Relaxed structures from a DFT study of the Ga vacancy at the Ga core of the 30° Shockley partial in GaAs (F-43m)

They can include metastable forms and reference structures, such as a clean host or a free molecule. Learned potentials proposed many of the starting structures, and made any amorphous part.

The defect in the dipole's cell (As288Ga287, charge +2, net moment 1 μB), relaxed in r2SCAN:
575
Lattice="21.4436 -19.6645 0.9696 20.3312 19.6645 -0.8532 0 0 16.0337" pbc="T T T"
As 12.495 9.415 -0.362
Ga 28.735 10.211 -0.259
Ga 14.815 10.269 -0.272
As 14.82 12.752 -0.3
As 17.2 6.15 -0.179
Ga 26.464 6.95 -0.154
As 19.486 9.417 -0.173
As 26.432 9.395 -0.184
Ga 21.804 10.223 -0.154
Ga 24.113 13.484 -0.154
Ga 17.154 13.557 -0.198
As 17.195 16.029 -0.161
Ga 17.27 3.697 -0.098
As 24.161 6.131 -0.113
Ga 19.518 6.962 -0.137
As 21.8 12.677 -0.142
As 24.133 15.937 -0.095
Ga 19.548 16.813 -0.078
As 21.925 2.863 -0.031
Ga 24.225 3.68 -0.038
As 19.749 -0.402 0.096
As 26.706 -0.421 0.142
Ga 15.225 0.421 0.072
Ga 22.055 0.412 0.096
Ga 28.984 0.434 0.117
As 17.571 -3.671 0.226
As 24.541 -3.682 0.246
Ga 19.876 -2.854 0.201
As 12.979 -0.453 0.152
Ga 12.992 -2.914 0.295
Ga 26.858 -2.877 0.288
As 29.281 -6.957 0.417
As 31.605 -3.629 0.425
Ga 10.735 -6.305 0.476
Ga 31.604 -6.111 0.503
As 10.761 -3.896 0.479
As 8.4 -7.018 0.605
Ga 33.921 -2.726 0.64
As 34.067 -0.222 0.613
Ga 6.1 -2.904 0.715
As 6.142 -0.43 0.851
Ga 3.905 0.446 0.945
As 41.16 -0.39 1.038
Ga 38.849 0.452 0.977
As 4.234 2.886 1.192
Ga 6.594 3.683 1.264
Ga 34.613 3.805 1.408
As 6.646 6.141 1.372
As 34.551 6.237 1.537
Ga 8.99 6.922 1.564
Ga 11.329 10.246 1.619
Ga 32.177 0.632 1.749
As 11.439 2.81 1.689
As 13.697 6.138 1.726
As 15.992 9.438 1.748
As 29.903 9.439 1.738
As 9.586 -0.622 1.766
As 32.283 3.035 1.797
Ga 13.753 3.68 1.81
Ga 16.017 6.973 1.8
Ga 29.917 7.005 1.751
Ga 18.316 10.25 1.814
Ga 25.274 10.209 1.828
As 18.318 12.714 1.812
As 25.263 12.658 1.836
As 18.446 2.871 1.933
Ga 27.67 3.703 1.922
As 20.686 6.14 1.881
As 27.63 6.15 1.853
Ga 22.998 6.949 1.886
As 22.964 9.401 1.852
Ga 20.647 13.509 1.862
As 20.69 15.965 1.918
Ga 23.015 16.783 1.929
As 25.389 2.862 1.981
Ga 20.756 3.687 1.958
As 16.295 -0.405 2.132
As 23.236 -0.411 2.116
Ga 11.771 0.396 2.084
Ga 18.594 0.422 2.099
Ga 25.53 0.414 2.12
As 18.771 -16.761 2.173
Ga 21.074 -15.939 2.156
As 21.13 -13.484 2.248
As 21.05 -3.672 2.216
Ga 16.417 -2.858 2.231
Ga 23.361 -2.864 2.231
As 30.093 -0.417 2.216
Ga 23.447 -12.674 2.262
Ga 16.529 -12.63 2.308
As 16.516 -10.187 2.342
As 23.46 -10.218 2.297
Ga 18.828 -9.383 2.297
Ga 25.783 -9.415 2.344
As 25.769 -6.956 2.326
As 18.797 -6.933 2.285
Ga 21.109 -6.125 2.274
As 14.124 -3.696 2.315
As 28.053 -3.687 2.328
Ga 28.093 -6.151 2.399
Ga 14.163 -6.148 2.361
Ga 9.558 -3.011 2.41
Ga 30.38 -2.878 2.385
As 30.452 -10.265 2.492
Ga 11.886 -9.431 2.481
As 11.868 -6.992 2.504
As 32.783 -6.938 2.534
Ga 7.239 -6.209 2.624
Ga 35.105 -6.085 2.663
As 7.253 -3.763 2.667
As 35.132 -3.596 2.662
Ga 7.492 0.411 2.743
Ga 37.497 -2.837 2.829
As 2.814 -0.418 2.943
Ga 35.405 0.58 2.881
As 37.66 -0.368 2.985
Ga 0.529 0.439 2.967
As 7.806 2.823 3.259
As 35.641 2.967 3.431
Ga 10.18 3.582 3.614
As 10.172 6.068 3.6
Ga 33.399 7.004 3.574
As 12.496 9.407 3.647
As 31.083 6.23 3.748
Ga 12.498 6.931 3.704
Ga 14.818 10.249 3.736
As 14.828 12.723 3.714
Ga 31.064 3.81 3.783
As 17.194 6.147 3.825
As 19.483 9.421 3.828
As 26.437 9.405 3.829
Ga 28.745 10.221 3.761
Ga 17.163 13.522 3.819
As 14.94 2.862 3.859
As 28.823 2.898 3.947
Ga 17.262 3.689 3.912
As 24.166 6.136 3.898
Ga 19.514 6.963 3.87
Ga 26.468 6.958 3.86
Ga 21.804 10.227 3.853
As 21.806 12.684 3.861
Ga 24.125 13.494 3.853
As 17.208 15.984 3.867
As 24.17 15.952 3.908
Ga 19.546 16.795 3.931
As 21.931 2.867 3.98
Ga 24.229 3.686 3.977
As 19.782 -0.404 4.101
Ga 15.071 0.417 4.104
Ga 22.075 0.417 4.106
As 22.204 -16.772 4.151
Ga 24.532 -15.95 4.173
Ga 17.64 -15.923 4.186
As 17.584 -3.678 4.234
Ga 19.885 -2.857 4.21
As 12.745 -0.432 4.207
As 26.675 -0.423 4.165
Ga 28.932 0.463 4.175
As 17.66 -13.471 4.293
As 24.596 -13.496 4.268
Ga 19.974 -12.659 4.257
Ga 26.927 -12.692 4.336
As 19.979 -10.206 4.297
Ga 22.296 -9.398 4.298
As 22.272 -6.943 4.286
Ga 17.637 -6.129 4.292
Ga 24.592 -6.141 4.316
As 24.539 -3.684 4.256
Ga 12.946 -2.88 4.308
Ga 26.859 -2.88 4.304
As 26.953 -10.23 4.361
Ga 15.36 -9.396 4.36
As 15.333 -6.951 4.351
As 29.288 -6.952 4.427
As 31.629 -3.625 4.437
As 13.058 -10.229 4.452
Ga 29.285 -9.427 4.471
Ga 10.676 -6.14 4.498
Ga 31.616 -6.113 4.513
As 10.642 -3.662 4.504
As 8.39 -6.997 4.622
Ga 6.166 -2.909 4.716
Ga 33.992 -2.856 4.703
As 6.404 -0.443 4.81
As 34.24 -0.373 4.895
Ga 4.075 0.417 4.916
As 41.111 -0.404 5.043
Ga 38.823 0.455 5.06
As 4.259 2.871 5.191
Ga 6.608 3.67 5.259
As 6.654 6.132 5.369
Ga 34.555 3.805 5.496
As 34.549 6.229 5.561
Ga 8.993 6.918 5.565
Ga 11.328 10.239 5.627
Ga 32.221 0.664 5.651
As 11.397 2.785 5.721
As 13.684 6.117 5.739
As 32.247 3.042 5.784
Ga 13.733 3.654 5.827
Ga 16.011 6.955 5.809
Ga 29.927 6.976 5.787
As 15.991 9.418 5.757
As 29.908 9.417 5.754
Ga 18.317 10.233 5.826
Ga 25.27 10.204 5.84
As 18.325 12.694 5.828
As 18.45 2.873 5.94
As 20.685 6.143 5.889
As 27.63 6.15 5.869
Ga 22.998 6.949 5.897
As 22.959 9.401 5.861
As 25.254 12.653 5.851
Ga 20.65 13.504 5.868
As 20.696 15.962 5.924
Ga 23.019 16.787 5.926
As 25.391 2.859 5.997
Ga 20.759 3.69 5.968
Ga 27.671 3.707 5.953
As 16.317 -0.411 6.083
As 23.225 -0.414 6.138
Ga 18.609 0.423 6.077
As 18.731 -16.764 6.185
Ga 21.054 -15.941 6.16
As 21.046 -3.675 6.229
Ga 16.417 -2.863 6.226
Ga 23.356 -2.867 6.241
As 30.158 -0.416 6.191
Ga 25.517 0.41 6.152
As 21.113 -13.488 6.254
Ga 23.435 -12.673 6.269
Ga 16.531 -12.643 6.319
As 23.455 -10.217 6.305
Ga 18.825 -9.389 6.308
As 25.771 -6.954 6.334
As 18.794 -6.938 6.299
Ga 21.105 -6.128 6.285
As 14.125 -3.703 6.295
As 28.066 -3.683 6.337
Ga 11.635 0.384 6.279
As 16.514 -10.199 6.355
Ga 25.781 -9.415 6.354
As 11.871 -7.002 6.449
Ga 14.166 -6.154 6.357
Ga 28.098 -6.15 6.409
Ga 30.403 -2.885 6.403
As 30.452 -10.27 6.498
Ga 11.885 -9.442 6.462
As 32.784 -6.948 6.548
Ga 7.23 -6.22 6.65
Ga 9.525 -3.013 6.628
Ga 35.12 -6.144 6.693
As 7.225 -3.779 6.714
As 35.166 -3.676 6.718
Ga 37.517 -2.868 6.856
As 2.838 -0.41 6.884
Ga 0.542 0.434 6.934
Ga 7.35 0.428 6.939
Ga 35.436 0.498 7.013
As 37.695 -0.404 7.055
As 9.52 -0.619 7.253
As 7.768 2.846 7.285
As 35.634 2.915 7.46
Ga 10.156 3.598 7.636
As 10.161 6.076 7.611
Ga 33.394 7.007 7.603
Ga 12.493 6.928 7.713
As 12.495 9.401 7.655
As 14.842 12.687 7.738
As 17.197 6.153 7.836
As 31.102 6.161 7.777
As 19.48 9.421 7.844
As 26.433 9.393 7.84
Ga 14.824 10.224 7.751
Ga 28.74 10.199 7.773
Ga 17.172 13.507 7.836
As 14.959 2.859 7.867
Ga 17.268 3.699 7.919
Ga 31.104 3.714 7.881
As 24.163 6.13 7.91
Ga 26.467 6.947 7.88
Ga 19.515 6.965 7.881
Ga 21.799 10.225 7.864
As 21.793 12.679 7.875
Ga 24.108 13.485 7.863
As 24.126 15.939 7.921
As 17.226 15.966 7.891
Ga 19.564 16.792 7.947
As 21.93 2.864 7.992
As 28.833 2.879 7.965
Ga 24.232 3.68 7.994
As 22.198 -16.777 8.147
As 19.752 -0.401 8.119
Ga 15.222 0.421 8.09
Ga 22.06 0.413 8.126
Ga 24.531 -15.956 8.168
Ga 17.615 -15.932 8.216
As 17.57 -3.673 8.244
Ga 19.874 -2.854 8.22
As 12.976 -0.455 8.17
As 26.717 -0.425 8.162
Ga 28.992 0.447 8.184
As 17.657 -13.482 8.307
As 24.593 -13.501 8.266
Ga 19.97 -12.667 8.271
Ga 26.928 -12.704 8.337
As 19.976 -10.214 8.305
Ga 22.292 -9.403 8.307
As 22.272 -6.948 8.294
Ga 17.627 -6.127 8.302
Ga 24.59 -6.144 8.322
As 24.537 -3.687 8.26
Ga 12.99 -2.915 8.314
Ga 26.854 -2.882 8.307
As 26.952 -10.239 8.367
Ga 15.351 -9.4 8.371
As 15.32 -6.95 8.362
As 29.29 -6.956 8.435
As 13.04 -10.214 8.468
Ga 29.284 -9.432 8.478
Ga 10.734 -6.31 8.501
Ga 31.618 -6.106 8.524
As 10.76 -3.9 8.499
As 31.646 -3.617 8.458
As 8.4 -7.027 8.629
Ga 6.095 -2.903 8.731
Ga 34.032 -2.85 8.728
As 6.13 -0.429 8.864
As 34.307 -0.401 8.975
Ga 3.888 0.443 8.956
As 41.18 -0.407 9.058
Ga 38.887 0.435 9.103
As 4.226 2.882 9.206
Ga 6.589 3.678 9.278
As 6.641 6.135 9.388
Ga 34.542 3.746 9.547
As 34.553 6.184 9.571
Ga 8.986 6.915 9.579
Ga 11.324 10.234 9.634
As 11.437 2.809 9.706
As 13.695 6.135 9.745
As 9.58 -0.622 9.779
Ga 13.751 3.678 9.827
Ga 16.018 6.964 9.824
Ga 29.943 6.959 9.797
As 15.994 9.425 9.781
As 29.913 9.404 9.763
Ga 18.317 10.241 9.844
Ga 25.27 10.21 9.846
As 32.286 2.871 9.859
As 20.683 6.141 9.898
As 27.642 6.136 9.881
Ga 22.995 6.951 9.906
As 22.96 9.403 9.869
As 18.322 12.702 9.856
As 25.259 12.659 9.853
Ga 20.648 13.506 9.887
As 18.444 2.872 9.951
As 25.407 2.854 10.01
Ga 20.755 3.688 9.977
Ga 27.695 3.688 9.981
As 20.691 15.962 9.952
Ga 23.013 16.783 9.952
As 16.293 -0.406 10.15
As 23.26 -0.411 10.141
Ga 11.766 0.396 10.101
Ga 18.592 0.422 10.117
As 18.74 -16.775 10.198
Ga 21.057 -15.949 10.169
As 21.051 -3.674 10.231
Ga 16.415 -2.859 10.248
Ga 23.362 -2.865 10.247
As 30.154 -0.436 10.198
Ga 25.568 0.405 10.161
As 21.115 -13.495 10.263
Ga 16.526 -12.659 10.335
Ga 23.436 -12.684 10.277
As 23.452 -10.227 10.313
Ga 18.822 -9.394 10.314
As 25.76 -6.966 10.34
As 18.795 -6.942 10.301
Ga 21.107 -6.128 10.29
As 14.123 -3.7 10.333
As 28.037 -3.704 10.336
Ga 32.4 0.434 10.257
As 16.513 -10.211 10.359
Ga 25.775 -9.425 10.359
Ga 14.162 -6.153 10.379
Ga 28.082 -6.164 10.411
Ga 9.554 -3.01 10.426
Ga 30.356 -2.891 10.399
As 30.447 -10.275 10.51
Ga 11.89 -9.448 10.512
As 11.87 -7.005 10.526
As 32.779 -6.957 10.557
Ga 7.235 -6.206 10.64
Ga 35.122 -6.169 10.704
As 7.248 -3.761 10.682
As 35.178 -3.716 10.723
Ga 7.485 0.411 10.757
Ga 37.529 -2.882 10.88
As 2.813 -0.417 10.965
Ga 0.527 0.435 11.006
As 37.8 -0.433 11.118
Ga 35.568 0.444 11.063
As 7.803 2.822 11.274
As 35.677 2.882 11.495
Ga 10.177 3.582 11.631
As 10.17 6.067 11.617
Ga 33.417 6.957 11.618
Ga 12.496 6.929 11.722
As 12.494 9.405 11.666
As 17.192 6.145 11.849
As 31.112 6.153 11.79
As 26.437 9.403 11.843
Ga 14.819 10.238 11.773
Ga 28.744 10.22 11.768
As 14.832 12.707 11.766
As 14.938 2.862 11.877
Ga 17.26 3.688 11.931
Ga 31.151 3.707 11.867
As 24.166 6.134 11.913
Ga 19.512 6.96 11.89
Ga 26.47 6.954 11.878
As 19.484 9.418 11.854
Ga 21.804 10.227 11.873
As 21.808 12.684 11.884
Ga 17.159 13.527 11.862
Ga 24.125 13.496 11.871
As 17.201 15.992 11.94
As 24.171 15.954 11.928
As 21.933 2.865 11.996
As 28.874 2.861 11.987
Ga 24.233 3.682 11.994
Ga 19.541 16.798 11.967
As 19.785 -0.405 12.116
Ga 15.067 0.417 12.12
Ga 22.081 0.414 12.12
As 22.193 -16.774 12.166
Ga 24.522 -15.955 12.186
Ga 17.637 -15.938 12.243
As 17.584 -3.681 12.249
Ga 19.886 -2.858 12.226
As 12.742 -0.432 12.223
As 26.759 -0.417 12.198
Ga 29.071 0.42 12.222
As 17.665 -13.483 12.319
As 24.589 -13.501 12.283
Ga 19.974 -12.664 12.281
As 19.978 -10.21 12.314
Ga 22.294 -9.399 12.314
As 22.273 -6.944 12.302
Ga 17.637 -6.133 12.307
Ga 24.592 -6.141 12.331
As 24.541 -3.683 12.27
Ga 12.944 -2.88 12.323
Ga 26.86 -2.874 12.317
As 33.658 -0.396 12.342
Ga 26.919 -12.701 12.352
As 26.942 -10.242 12.377
Ga 15.359 -9.407 12.376
As 15.333 -6.959 12.366
As 29.262 -6.979 12.44
As 13.067 -10.265 12.478
Ga 29.271 -9.445 12.487
Ga 10.675 -6.139 12.511
Ga 31.579 -6.146 12.528
As 10.64 -3.66 12.518
As 31.554 -3.683 12.45
As 8.389 -6.997 12.632
Ga 33.878 -2.848 12.601
Ga 6.165 -2.905 12.733
As 6.407 -0.441 12.828
Ga 4.079 0.419 12.936
As 41.139 -0.405 13.101
Ga 38.852 0.444 13.228
As 4.256 2.874 13.205
Ga 6.606 3.672 13.274
As 6.654 6.133 13.385
Ga 34.643 3.701 13.622
As 34.583 6.163 13.598
Ga 8.994 6.921 13.582
Ga 11.329 10.251 13.643
As 11.397 2.787 13.738
Ga 13.733 3.656 13.845
As 13.684 6.12 13.758
Ga 16.01 6.956 13.834
Ga 29.927 6.985 13.776
As 15.993 9.421 13.789
As 29.907 9.424 13.756
As 32.337 2.942 13.891
As 20.686 6.14 13.905
As 27.634 6.141 13.878
Ga 22.997 6.949 13.909
As 22.961 9.4 13.877
Ga 18.318 10.236 13.85
Ga 25.27 10.206 13.852
As 18.328 12.698 13.858
As 25.256 12.654 13.866
Ga 20.653 13.507 13.891
Ga 23.023 16.788 13.948
As 18.449 2.871 13.956
As 25.399 2.857 14.009
Ga 20.757 3.687 13.98
Ga 27.687 3.692 13.962
As 20.7 15.963 13.95
As 16.316 -0.411 14.096
As 23.237 -0.413 14.148
Ga 18.607 0.421 14.089
Ga 25.535 0.407 14.15
As 18.754 -16.752 14.233
Ga 21.057 -15.934 14.185
As 21.049 -3.674 14.245
Ga 16.417 -2.863 14.241
As 21.124 -13.481 14.275
Ga 23.44 -12.668 14.287
Ga 16.534 -12.644 14.342
As 23.457 -10.213 14.322
Ga 18.828 -9.388 14.325
As 18.796 -6.937 14.315
Ga 21.108 -6.127 14.301
As 14.125 -3.702 14.309
As 28.058 -3.678 14.349
Ga 23.361 -2.866 14.255
As 30.326 -0.379 14.278
Ga 11.636 0.386 14.297
Ga 32.659 0.55 14.346
As 16.518 -10.198 14.372
Ga 25.781 -9.412 14.371
As 25.77 -6.952 14.351
Ga 14.167 -6.154 14.369
Ga 28.095 -6.145 14.422
Ga 30.379 -2.846 14.421
As 30.453 -10.267 14.515
Ga 11.887 -9.44 14.467
As 11.871 -7.001 14.459
As 32.777 -6.935 14.56
Ga 9.526 -3.009 14.643
Ga 7.231 -6.217 14.66
Ga 35.092 -6.047 14.685
As 7.227 -3.776 14.728
As 35.107 -3.551 14.675
Ga 37.463 -2.692 14.864
As 2.86 -0.411 14.913
Ga 0.57 0.434 14.971
Ga 7.354 0.432 14.957
As 37.453 -0.209 15.09
As 9.523 -0.616 15.272
As 7.769 2.85 15.302
As 35.751 2.739 15.537
As 10.164 6.082 15.628
Ga 33.402 7.022 15.59
Ga 10.158 3.602 15.653
Ga 12.496 6.938 15.73
Ga 31.107 3.794 15.826
As 31.092 6.222 15.775
As 14.96 2.86 15.883
As 28.852 2.884 15.974
As 22.211 -16.772 16.168
Ga 24.538 -15.952 16.187
Ga 17.596 -15.891 16.255
As 24.599 -13.497 16.284
As 17.68 -13.445 16.33
Ga 19.989 -12.65 16.291
As 19.987 -10.199 16.324
Ga 22.301 -9.393 16.325
As 22.277 -6.94 16.312
Ga 17.629 -6.123 16.317
Ga 24.595 -6.138 16.341
Ga 26.931 -12.702 16.354
As 26.952 -10.237 16.384
Ga 15.352 -9.39 16.383
As 15.321 -6.942 16.376
As 13.042 -10.2 16.473
Ga 29.282 -9.431 16.494
